Relaxed point defects in ZnTiO3 (R-3)

Each is one defect in a periodic cell, named by the atoms that it adds and removes. Nearby atoms may have rearranged, and its site needn't be the most stable one. Unless it was free, the lattice is the bulk crystal's, which may come from another functional.

Cu in place of one Zn atom (CuO48Ti16Zn15, charge +3), loosely relaxed in r2SCAN:
80
Lattice="-5.0711 -8.7833 0 -10.1421 0 0 -5.0711 -2.9278 -9.2494" pbc="T T T"
Ti -10.153 -8.772 -8.953
Ti -15.211 -8.784 -8.948
Ti -12.666 -4.392 -8.944
Ti -7.597 -4.404 -8.949
O -11.837 -8.94 -8.152
O -6.618 -5.784 -8.151
O -9.222 -10.262 -8.081
O -14.199 -10.159 -8.143
O -16.911 -8.969 -8.143
O -9.448 -7.259 -8.13
O -14.526 -7.221 -8.141
O -11.696 -5.758 -8.129
O -9.27 -4.552 -8.137
O -14.412 -4.458 -8.085
O -6.786 -2.86 -8.084
O -11.965 -2.848 -8.148
Zn -12.672 -7.314 -7.307
Zn -7.613 -7.323 -7.311
Zn -10.131 -2.934 -7.311
Cu -5.071 -2.926 -7.108
Zn -17.711 -10.222 -6.563
Zn -12.714 -10.226 -6.565
Zn -15.215 -5.892 -6.57
Zn -10.141 -5.851 -6.558
O -10.849 -10.388 -5.77
O -5.868 -4.193 -5.784
O -13.73 -2.974 -5.786
O -15.908 -10.322 -5.713
O -13.527 -8.614 -5.715
O -8.451 -8.613 -5.726
O -16.201 -7.404 -5.711
O -11.116 -7.418 -5.722
O -13.38 -5.94 -5.729
O -8.299 -5.913 -5.725
O -11.017 -4.231 -5.727
O -8.603 -3.009 -5.734
Ti -15.213 -8.779 -4.886
Ti -10.107 -8.737 -4.895
Ti -12.661 -4.446 -4.897
Ti -7.664 -4.379 -4.901
Ti -12.678 -7.35 -4.334
Ti -7.579 -7.314 -4.344
Ti -10.166 -2.91 -4.342
Ti -5.071 -2.929 -4.255
O -6.892 -5.742 -3.551
O -11.866 -3.081 -3.558
O -11.672 -8.737 -3.543
O -6.621 -8.682 -3.51
O -14.349 -7.488 -3.51
O -9.292 -7.485 -3.54
O -11.984 -5.778 -3.543
O -9.16 -4.304 -3.544
O -4.092 -4.317 -3.518
O -6.767 -3.078 -3.514
O -9.449 -1.395 -3.513
O -4.348 -1.388 -3.52
Zn -10.142 -5.853 -2.697
Zn -5.074 -5.876 -2.673
Zn -7.626 -1.458 -2.658
Zn -2.514 -1.459 -2.662
Zn -15.209 -8.777 -1.91
Zn -10.121 -8.803 -1.922
Zn -12.712 -4.399 -1.924
Zn -7.59 -4.366 -1.932
O -13.37 -8.875 -1.093
O -10.977 -7.164 -1.101
O -5.916 -7.143 -1.099
O -8.595 -5.922 -1.11
O -10.856 -4.48 -1.106
O -5.761 -4.471 -1.077
O -3.382 -2.76 -1.079
O -11.137 -1.551 -1.104
O -6.058 -1.55 -1.082
O -8.29 -8.849 -1.038
O -13.656 -5.96 -1.042
O -8.467 -2.768 -1.037
Ti -12.651 -7.35 -0.29
Ti -7.593 -7.272 -0.295
Ti -10.184 -2.943 -0.3
Ti -5.067 -2.92 -0.265

Cu in place of one Zn atom (CuO48Ti16Zn15, charge +2, atomic moments summing to 1 μB), loosely relaxed in r2SCAN:
80
Lattice="-5.0711 -8.7833 0 -10.1421 0 0 -5.0711 -2.9278 -9.2494" pbc="T T T"
Ti -15.222 -8.778 -8.96
Ti -10.151 -8.786 -8.956
Ti -7.604 -4.383 -8.955
Ti -12.686 -4.398 -8.95
O -14.224 -10.151 -8.156
O -16.914 -8.963 -8.153
O -11.841 -8.939 -8.156
O -6.629 -5.776 -8.16
O -11.968 -2.849 -8.161
O -9.226 -10.261 -8.097
O -9.45 -7.26 -8.14
O -14.531 -7.218 -8.145
O -11.703 -5.762 -8.139
O -9.287 -4.556 -8.148
O -14.409 -4.459 -8.114
O -6.846 -2.848 -8.123
Zn -12.682 -7.315 -7.312
Zn -7.612 -7.32 -7.324
Zn -10.134 -2.929 -7.32
Cu -5.074 -2.921 -7.133
Zn -17.726 -10.237 -6.565
Zn -12.693 -10.236 -6.578
Zn -15.213 -5.875 -6.578
Zn -10.14 -5.854 -6.569
O -10.823 -10.378 -5.78
O -5.874 -4.187 -5.797
O -15.905 -10.323 -5.72
O -13.523 -8.618 -5.724
O -8.449 -8.613 -5.737
O -16.196 -7.402 -5.725
O -11.113 -7.418 -5.734
O -13.376 -5.938 -5.729
O -8.295 -5.912 -5.736
O -11 -4.233 -5.73
O -13.684 -2.997 -5.75
O -8.592 -3.009 -5.742
Ti -15.207 -8.779 -4.901
Ti -10.111 -8.75 -4.907
Ti -12.659 -4.423 -4.908
Ti -7.642 -4.374 -4.918
Ti -7.581 -7.313 -4.357
Ti -12.675 -7.341 -4.346
Ti -10.158 -2.915 -4.347
Ti -5.052 -2.93 -4.284
O -11.673 -8.726 -3.552
O -9.289 -7.48 -3.555
O -6.889 -5.751 -3.557
O -9.143 -4.304 -3.55
O -6.618 -8.683 -3.526
O -14.349 -7.487 -3.522
O -11.975 -5.783 -3.544
O -4.085 -4.319 -3.515
O -11.839 -3.091 -3.547
O -6.756 -3.082 -3.528
O -9.444 -1.391 -3.524
O -4.354 -1.387 -3.527
Zn -10.137 -5.85 -2.702
Zn -5.074 -5.876 -2.679
Zn -7.617 -1.456 -2.678
Zn -2.515 -1.464 -2.679
Zn -15.211 -8.775 -1.921
Zn -10.132 -8.802 -1.934
Zn -12.707 -4.401 -1.929
Zn -7.594 -4.367 -1.94
O -13.369 -8.871 -1.112
O -8.306 -8.85 -1.072
O -10.987 -7.161 -1.11
O -5.926 -7.146 -1.108
O -13.664 -5.96 -1.054
O -8.6 -5.923 -1.116
O -10.858 -4.466 -1.107
O -5.769 -4.478 -1.08
O -8.471 -2.767 -1.056
O -3.39 -2.762 -1.093
O -6.066 -1.553 -1.093
O -11.143 -1.543 -1.115
Ti -12.654 -7.348 -0.293
Ti -7.607 -7.296 -0.296
Ti -10.186 -2.923 -0.298
Ti -5.07 -2.92 -0.281

Cu in place of one Zn atom (CuO114Ti38Zn37, charge -1), relaxed in r2SCAN:
190
Lattice="7.6066 10.2472 4.6247 12.6776 -1.4639 -4.6247 -5.0711 11.7111 -4.6247" pbc="T T T"
O 8.472 8.577 -8.163
O 5.727 10.332 -8.163
O 8.62 11.833 -8.163
Cu 7.608 10.247 -7.382
Zn 7.602 7.346 -6.573
Zn 5.096 11.701 -6.572
Zn 10.123 11.695 -6.572
O 9.287 4.55 -5.721
O 6.625 5.773 -5.72
O 11.694 5.768 -5.719
O 4.368 7.24 -5.714
O 9.438 7.237 -5.72
O 1.684 8.946 -5.719
O 6.743 8.924 -5.686
O 11.83 8.946 -5.714
O 4.084 10.166 -5.72
O 9.183 10.16 -5.688
O 1.832 11.641 -5.721
O 11.972 11.635 -5.719
O 6.893 11.657 -5.686
O 4.223 13.333 -5.719
O 9.298 13.338 -5.72
O 6.622 14.555 -5.714
O 11.7 14.551 -5.721
O 9.441 16.027 -5.719
Ti 7.602 4.394 -4.906
Ti 12.673 4.385 -4.902
Ti -0.004 8.79 -4.902
Ti 5.073 8.789 -4.893
Ti 10.136 8.782 -4.894
Ti 2.54 13.177 -4.906
Ti 7.611 13.171 -4.894
Ti 12.678 13.171 -4.906
Ti 10.15 17.567 -4.902
Ti 7.607 10.248 -4.38
Ti 12.684 1.452 -4.341
Ti 5.068 5.858 -4.342
Ti 10.143 5.856 -4.342
Ti -2.549 10.248 -4.34
Ti 2.535 10.246 -4.342
Ti 12.676 10.244 -4.343
Ti 5.075 14.639 -4.343
Ti 10.142 14.639 -4.343
Ti 12.685 19.042 -4.341
O 8.573 0.092 -3.524
O 10.986 1.301 -3.525
O 8.304 3.003 -3.524
O 13.375 3.012 -3.524
O 6.051 4.479 -3.526
O 11.122 4.477 -3.523
O 3.384 5.691 -3.523
O 8.458 5.691 -3.525
O 13.531 5.695 -3.521
O 0.701 7.392 -3.521
O 5.764 7.385 -3.509
O 10.844 7.384 -3.513
O -1.545 8.869 -3.524
O 3.508 8.875 -3.512
O 8.59 8.87 -3.519
O 13.663 8.869 -3.523
O 0.851 10.088 -3.524
O 5.921 10.085 -3.52
O 11.006 10.083 -3.509
O -1.831 11.794 -3.525
O 3.235 11.788 -3.525
O 8.309 11.788 -3.519
O 13.38 11.784 -3.526
O 0.984 13.265 -3.524
O 6.049 13.274 -3.509
O 11.127 13.263 -3.525
O -1.672 14.489 -3.524
O 3.389 14.479 -3.526
O 8.467 14.483 -3.513
O 13.531 14.474 -3.524
O 5.772 16.182 -3.523
O 10.847 16.177 -3.524
O 15.919 16.162 -3.524
O 13.665 17.647 -3.526
O 8.587 17.655 -3.521
O 10.988 18.861 -3.524
Zn 5.073 2.927 -2.688
Zn 10.143 2.919 -2.688
Zn 15.207 2.926 -2.684
Zn -2.534 7.326 -2.684
Zn 2.533 7.321 -2.684
Zn 7.608 7.323 -2.692
Zn 12.677 7.317 -2.685
Zn -0.009 11.714 -2.688
Zn 5.073 11.708 -2.693
Zn 10.138 11.711 -2.692
Zn 15.213 11.713 -2.689
Zn 2.534 16.101 -2.689
Zn 7.609 16.103 -2.685
Zn 12.685 16.108 -2.688
Zn 10.147 20.49 -2.684
Zn 5.067 0.01 -1.932
Zn 2.53 4.394 -1.937
Zn 7.606 4.395 -1.939
Zn 12.678 4.388 -1.931
Zn -0.005 8.785 -1.931
Zn 5.071 8.784 -1.938
Zn 10.142 8.784 -1.938
Zn 15.215 8.779 -1.937
Zn 2.538 13.174 -1.94
Zn 7.606 13.174 -1.938
Zn 12.675 13.173 -1.939
Zn 17.742 13.167 -1.932
Zn 0.01 17.566 -1.932
Zn 5.075 17.571 -1.937
Zn 10.145 17.569 -1.932
O 4.224 1.638 -1.099
O 1.552 2.846 -1.116
O 6.631 2.842 -1.102
O -0.705 4.325 -1.106
O 4.37 4.323 -1.103
O 9.441 4.32 -1.101
O 1.681 6.02 -1.097
O 6.754 6.019 -1.098
O 11.826 6.015 -1.096
O 16.891 6.011 -1.106
O 4.089 7.232 -1.095
O 9.16 7.232 -1.096
O 14.23 7.229 -1.098
O 1.832 8.71 -1.096
O 6.905 8.709 -1.094
O 11.977 8.709 -1.095
O 17.043 8.705 -1.116
O 4.219 10.409 -1.096
O 9.29 10.409 -1.094
O 14.356 10.407 -1.103
O 1.555 11.622 -1.101
O 6.624 11.623 -1.094
O 11.694 11.623 -1.098
O 16.753 11.623 -1.099
O 4.371 13.1 -1.098
O 9.44 13.101 -1.096
O 14.507 13.105 -1.102
O 1.681 14.794 -1.102
O 6.754 14.801 -1.095
O 11.823 14.8 -1.1
O 4.094 16.012 -1.103
O 9.161 16.017 -1.096
O 1.842 17.481 -1.099
O 6.908 17.493 -1.097
O 4.224 19.191 -1.115
O 6.633 20.406 -1.106
Ti 2.526 1.472 -0.275
Ti 5.071 5.854 -0.279
Ti 10.142 5.855 -0.28
Ti 2.534 10.248 -0.28
Ti 7.606 10.247 -0.277
Ti 12.678 10.248 -0.279
Ti 17.746 10.236 -0.275
Ti 5.07 14.639 -0.279
Ti 10.143 14.64 -0.28
Ti 2.547 19.035 -0.275
Ti 5.072 2.926 0.276
Ti 2.533 7.317 0.283
Ti 7.608 7.319 0.282
Ti 12.681 7.318 0.282
Ti 5.07 11.71 0.281
Ti 10.141 11.712 0.282
Ti 15.214 11.713 0.277
Ti 2.534 16.103 0.277
Ti 7.606 16.107 0.282
O 5.774 4.469 1.096
O 3.517 5.943 1.1
O 8.589 5.943 1.098
O 5.925 7.157 1.1
O 10.996 7.159 1.096
O 3.237 8.856 1.096
O 8.309 8.857 1.099
O 13.379 8.858 1.1
O 6.052 10.335 1.1
O 11.123 10.336 1.101
O 3.387 11.55 1.097
O 13.527 11.55 1.096
O 8.459 11.551 1.099
O 5.771 13.248 1.1
O 10.844 13.25 1.097
O 3.519 14.724 1.096
O 8.587 14.727 1.096
O 5.923 15.942 1.1
Zn 5.069 8.78 1.943
Zn 10.145 8.783 1.944
Zn 7.605 13.178 1.943
Zn 7.606 10.249 2.702
O 6.624 8.694 3.525
O 9.442 10.174 3.525
O 6.752 11.875 3.525

Cu in place of one Zn atom (CuO114Ti38Zn37, charge +1, atomic moments summing to 1.9 μB), relaxed in r2SCAN:
190
Lattice="7.6066 10.2472 4.6247 12.6776 -1.4639 -4.6247 -5.0711 11.7111 -4.6247" pbc="T T T"
O 8.424 8.694 -8.116
O 5.856 10.315 -8.116
O 8.541 11.729 -8.116
Cu 7.607 10.247 -7.157
Zn 7.606 7.305 -6.57
Zn 5.058 11.719 -6.569
Zn 10.156 11.717 -6.568
O 6.775 8.974 -5.772
O 9.124 10.162 -5.773
O 6.92 11.603 -5.772
O 9.292 4.554 -5.723
O 6.627 5.767 -5.725
O 11.695 5.759 -5.722
O 9.439 7.248 -5.731
O 4.373 7.254 -5.73
O 1.676 8.95 -5.721
O 11.815 8.942 -5.73
O 4.093 10.159 -5.732
O 1.834 11.634 -5.723
O 11.977 11.638 -5.725
O 4.217 13.336 -5.725
O 9.288 13.333 -5.731
O 6.632 14.544 -5.731
O 11.694 14.552 -5.723
O 9.449 16.031 -5.722
Ti 7.607 4.388 -4.904
Ti 12.682 4.386 -4.904
Ti -0.007 8.783 -4.904
Ti 5.047 8.788 -4.908
Ti 10.151 8.76 -4.908
Ti 2.533 13.176 -4.905
Ti 7.622 13.194 -4.908
Ti 12.68 13.176 -4.904
Ti 10.145 17.573 -4.904
Ti 12.673 1.452 -4.333
Ti 10.142 5.843 -4.344
Ti 5.074 5.855 -4.344
Ti 7.607 10.247 -4.31
Ti 12.676 10.249 -4.344
Ti -2.543 10.256 -4.333
Ti 2.526 10.253 -4.345
Ti 5.069 14.637 -4.344
Ti 10.153 14.644 -4.345
Ti 12.69 19.032 -4.332
O 8.607 0.076 -3.524
O 10.991 1.304 -3.524
O 8.304 2.998 -3.525
O 13.376 2.986 -3.52
O 6.055 4.483 -3.525
O 11.123 4.477 -3.521
O 3.395 5.698 -3.528
O 8.462 5.691 -3.525
O 13.528 5.688 -3.526
O 0.698 7.398 -3.526
O 5.787 7.411 -3.549
O 10.841 7.402 -3.542
O -1.565 8.881 -3.519
O 3.526 8.869 -3.542
O 8.586 8.87 -3.536
O 13.653 8.874 -3.527
O 0.852 10.087 -3.522
O 5.924 10.087 -3.536
O 10.972 10.089 -3.55
O -1.83 11.787 -3.525
O 3.233 11.784 -3.525
O 8.31 11.784 -3.536
O 13.375 11.784 -3.525
O 6.061 13.241 -3.55
O 0.981 13.268 -3.525
O 11.125 13.266 -3.525
O -1.703 14.466 -3.524
O 3.39 14.474 -3.525
O 8.453 14.47 -3.543
O 13.536 14.474 -3.525
O 5.773 16.17 -3.528
O 10.845 16.177 -3.522
O 15.916 16.198 -3.524
O 13.659 17.649 -3.524
O 8.594 17.655 -3.525
O 11.01 18.873 -3.52
Zn 5.072 2.927 -2.693
Zn 10.133 2.928 -2.685
Zn 15.213 2.934 -2.689
Zn -2.529 7.315 -2.689
Zn 2.534 7.319 -2.689
Zn 7.608 7.312 -2.681
Zn 12.679 7.318 -2.689
Zn 0.005 11.718 -2.685
Zn 5.064 11.713 -2.681
Zn 10.148 11.716 -2.681
Zn 15.214 11.712 -2.693
Zn 2.535 16.102 -2.693
Zn 7.608 16.104 -2.69
Zn 12.682 16.093 -2.685
Zn 10.137 20.49 -2.689
Zn 5.068 -0.005 -1.941
Zn 2.529 4.382 -1.931
Zn 7.603 4.39 -1.931
Zn 12.684 4.397 -1.934
Zn 0.002 8.775 -1.934
Zn 5.073 8.78 -1.93
Zn 10.144 8.786 -1.93
Zn 15.224 8.783 -1.931
Zn 2.535 13.178 -1.931
Zn 7.604 13.174 -1.93
Zn 12.682 13.173 -1.931
Zn 17.755 13.175 -1.941
Zn -0.003 17.571 -1.94
Zn 5.066 17.576 -1.931
Zn 10.135 17.569 -1.934
O 4.211 1.619 -1.099
O 1.549 2.827 -1.069
O 6.615 2.837 -1.095
O -0.7 4.304 -1.086
O 4.366 4.311 -1.095
O 9.442 4.311 -1.096
O 1.682 6.012 -1.098
O 6.752 6.017 -1.099
O 11.825 6.02 -1.1
O 16.907 6.024 -1.086
O 4.087 7.23 -1.104
O 9.161 7.23 -1.101
O 14.236 7.233 -1.098
O 1.837 8.707 -1.1
O 6.91 8.709 -1.102
O 11.979 8.708 -1.104
O 17.06 8.711 -1.069
O 4.216 10.409 -1.101
O 9.287 10.412 -1.102
O 14.367 10.408 -1.095
O 1.548 11.624 -1.096
O 6.623 11.619 -1.102
O 11.697 11.622 -1.1
O 16.776 11.62 -1.1
O 4.371 13.102 -1.1
O 9.442 13.102 -1.101
O 14.519 13.094 -1.095
O 1.686 14.809 -1.095
O 6.754 14.803 -1.104
O 11.83 14.805 -1.096
O 4.087 16.02 -1.096
O 9.159 16.013 -1.101
O 1.833 17.501 -1.1
O 6.902 17.495 -1.098
O 4.21 19.202 -1.069
O 6.614 20.412 -1.087
Ti 2.544 1.449 -0.28
Ti 5.068 5.855 -0.283
Ti 10.142 5.855 -0.28
Ti 2.535 10.247 -0.28
Ti 7.607 10.247 -0.276
Ti 12.679 10.245 -0.283
Ti 17.757 10.261 -0.281
Ti 5.073 14.641 -0.284
Ti 10.143 14.639 -0.28
Ti 2.519 19.03 -0.281
Ti 5.065 2.93 0.286
Ti 2.535 7.32 0.28
Ti 7.606 7.32 0.282
Ti 12.677 7.318 0.28
Ti 5.073 11.711 0.282
Ti 10.142 11.709 0.282
Ti 15.213 11.704 0.285
Ti 2.542 16.106 0.285
Ti 7.608 16.102 0.28
O 5.766 4.464 1.101
O 3.517 5.946 1.1
O 8.591 5.945 1.102
O 5.922 7.155 1.097
O 10.995 7.155 1.103
O 3.234 8.859 1.103
O 8.306 8.857 1.103
O 13.377 8.856 1.1
O 6.053 10.336 1.103
O 11.127 10.335 1.098
O 3.389 11.545 1.102
O 8.461 11.548 1.103
O 13.534 11.545 1.101
O 5.771 13.251 1.097
O 10.84 13.25 1.102
O 3.52 14.732 1.101
O 8.591 14.728 1.103
O 5.927 15.939 1.1
Zn 5.07 8.782 1.936
Zn 10.144 8.783 1.936
Zn 7.607 13.177 1.935
Zn 7.606 10.248 2.697
O 6.619 8.695 3.526
O 9.443 10.167 3.526
O 6.757 11.878 3.525

Cu in place of one Zn atom (CuO114Ti38Zn37, atomic moments summing to 1 μB), relaxed in r2SCAN:
190
Lattice="7.6066 10.2472 4.6247 12.6776 -1.4639 -4.6247 -5.0711 11.7111 -4.6247" pbc="T T T"
O 8.485 8.549 -8.168
O 5.817 10.325 -8.145
O 8.536 11.74 -8.135
Cu 7.582 10.24 -7.226
Zn 7.604 7.322 -6.583
Zn 5.074 11.723 -6.562
Zn 10.133 11.719 -6.564
O 6.753 8.997 -5.788
O 9.121 10.169 -5.761
O 9.29 4.553 -5.723
O 6.63 5.772 -5.726
O 11.693 5.762 -5.722
O 9.434 7.247 -5.728
O 4.378 7.253 -5.727
O 1.689 8.948 -5.724
O 11.807 8.944 -5.729
O 4.091 10.165 -5.731
O 1.834 11.638 -5.723
O 11.968 11.634 -5.725
O 4.212 13.348 -5.717
O 9.286 13.345 -5.719
O 6.617 14.571 -5.714
O 11.697 14.55 -5.724
O 9.447 16.035 -5.721
O 6.857 11.687 -5.641
Ti 7.607 4.393 -4.907
Ti 12.674 4.382 -4.903
Ti 0.003 8.781 -4.908
Ti 5.068 8.795 -4.916
Ti 10.121 8.783 -4.915
Ti 2.529 13.181 -4.905
Ti 7.603 13.209 -4.884
Ti 12.675 13.17 -4.906
Ti 10.153 17.573 -4.904
Ti 12.672 1.444 -4.328
Ti 5.076 5.861 -4.346
Ti 10.142 5.855 -4.346
Ti -2.539 10.232 -4.347
Ti 2.533 10.25 -4.345
Ti 12.67 10.243 -4.349
Ti 7.601 10.284 -4.338
Ti 5.064 14.649 -4.335
Ti 10.147 14.644 -4.342
Ti 12.702 19.03 -4.336
O 8.594 0.084 -3.524
O 10.987 1.303 -3.517
O 8.304 3.002 -3.524
O 13.37 2.991 -3.52
O 6.054 4.484 -3.527
O 11.12 4.482 -3.523
O 3.398 5.697 -3.524
O 8.461 5.694 -3.527
O 13.526 5.691 -3.525
O 0.708 7.392 -3.525
O 5.788 7.408 -3.547
O 10.833 7.405 -3.537
O -1.539 8.861 -3.528
O 3.525 8.872 -3.537
O 8.579 8.883 -3.545
O 13.653 8.87 -3.531
O 0.856 10.086 -3.526
O 5.923 10.081 -3.529
O 10.978 10.09 -3.541
O -1.844 11.783 -3.526
O 3.235 11.788 -3.528
O 8.316 11.795 -3.507
O 13.373 11.777 -3.527
O 0.973 13.263 -3.527
O 6.05 13.293 -3.497
O 11.127 13.267 -3.523
O -1.703 14.468 -3.522
O 3.378 14.48 -3.524
O 8.467 14.49 -3.512
O 13.533 14.465 -3.526
O 5.773 16.19 -3.526
O 10.85 16.181 -3.524
O 15.92 16.154 -3.532
O 13.665 17.645 -3.526
O 8.596 17.662 -3.526
O 11.01 18.871 -3.527
Zn 5.073 2.928 -2.69
Zn 10.137 2.93 -2.68
Zn 15.205 2.93 -2.684
Zn -2.532 7.318 -2.692
Zn 2.539 7.321 -2.69
Zn 7.614 7.324 -2.692
Zn 12.671 7.321 -2.694
Zn -0.013 11.71 -2.693
Zn 5.071 11.717 -2.691
Zn 10.149 11.716 -2.681
Zn 15.211 11.71 -2.694
Zn 2.53 16.105 -2.691
Zn 7.611 16.112 -2.685
Zn 12.688 16.095 -2.692
Zn 10.147 20.488 -2.69
Zn 5.069 0 -1.938
Zn 2.526 4.38 -1.927
Zn 7.6 4.395 -1.936
Zn 12.682 4.399 -1.932
Zn -0.003 8.779 -1.935
Zn 5.072 8.781 -1.94
Zn 10.142 8.791 -1.943
Zn 15.221 8.781 -1.937
Zn 2.534 13.172 -1.936
Zn 7.61 13.179 -1.921
Zn 12.681 13.174 -1.936
Zn 17.746 13.17 -1.939
Zn 0.007 17.566 -1.934
Zn 5.082 17.558 -1.947
Zn 10.146 17.568 -1.936
O 4.205 1.62 -1.096
O 1.547 2.827 -1.074
O 6.612 2.841 -1.099
O -0.707 4.309 -1.091
O 4.362 4.313 -1.097
O 9.434 4.325 -1.098
O 1.678 6.012 -1.096
O 6.746 6.02 -1.104
O 11.825 6.026 -1.107
O 16.907 6.02 -1.097
O 4.086 7.23 -1.102
O 9.159 7.239 -1.105
O 14.237 7.232 -1.103
O 1.832 8.706 -1.102
O 6.906 8.71 -1.103
O 11.979 8.714 -1.106
O 17.056 8.709 -1.09
O 4.215 10.408 -1.102
O 9.29 10.412 -1.095
O 14.364 10.409 -1.1
O 1.545 11.618 -1.103
O 6.623 11.62 -1.098
O 11.696 11.625 -1.098
O 16.766 11.62 -1.098
O 4.369 13.096 -1.098
O 9.446 13.102 -1.091
O 14.516 13.099 -1.099
O 1.678 14.791 -1.102
O 6.759 14.803 -1.093
O 11.831 14.806 -1.098
O 4.094 16.006 -1.105
O 9.168 16.016 -1.092
O 1.84 17.476 -1.103
O 6.914 17.487 -1.101
O 4.228 19.181 -1.126
O 6.633 20.399 -1.107
Ti 2.53 1.441 -0.272
Ti 5.066 5.853 -0.281
Ti 10.141 5.863 -0.287
Ti 2.532 10.246 -0.284
Ti 7.606 10.245 -0.277
Ti 12.681 10.247 -0.283
Ti 17.749 10.248 -0.278
Ti 5.073 14.636 -0.281
Ti 10.149 14.642 -0.275
Ti 2.557 19.024 -0.288
Ti 5.057 2.925 0.283
Ti 2.53 7.317 0.28
Ti 7.604 7.32 0.276
Ti 12.683 7.321 0.274
Ti 5.07 11.708 0.28
Ti 10.141 11.711 0.286
Ti 15.215 11.709 0.281
Ti 2.536 16.093 0.273
Ti 7.611 16.101 0.285
O 5.762 4.463 1.097
O 3.513 5.944 1.099
O 8.586 5.944 1.089
O 5.921 7.154 1.096
O 10.999 7.159 1.089
O 3.233 8.856 1.097
O 8.304 8.856 1.096
O 13.383 8.859 1.094
O 6.051 10.332 1.101
O 11.127 10.334 1.098
O 3.385 11.543 1.098
O 8.46 11.548 1.105
O 13.533 11.549 1.099
O 5.772 13.245 1.098
O 10.843 13.25 1.107
O 3.521 14.718 1.096
O 8.594 14.724 1.107
O 5.928 15.936 1.102
Zn 5.069 8.779 1.939
Zn 10.144 8.779 1.93
Zn 7.605 13.176 1.944
Zn 7.602 10.247 2.701
O 6.629 8.688 3.527
O 9.441 10.161 3.52
O 6.748 11.879 3.524
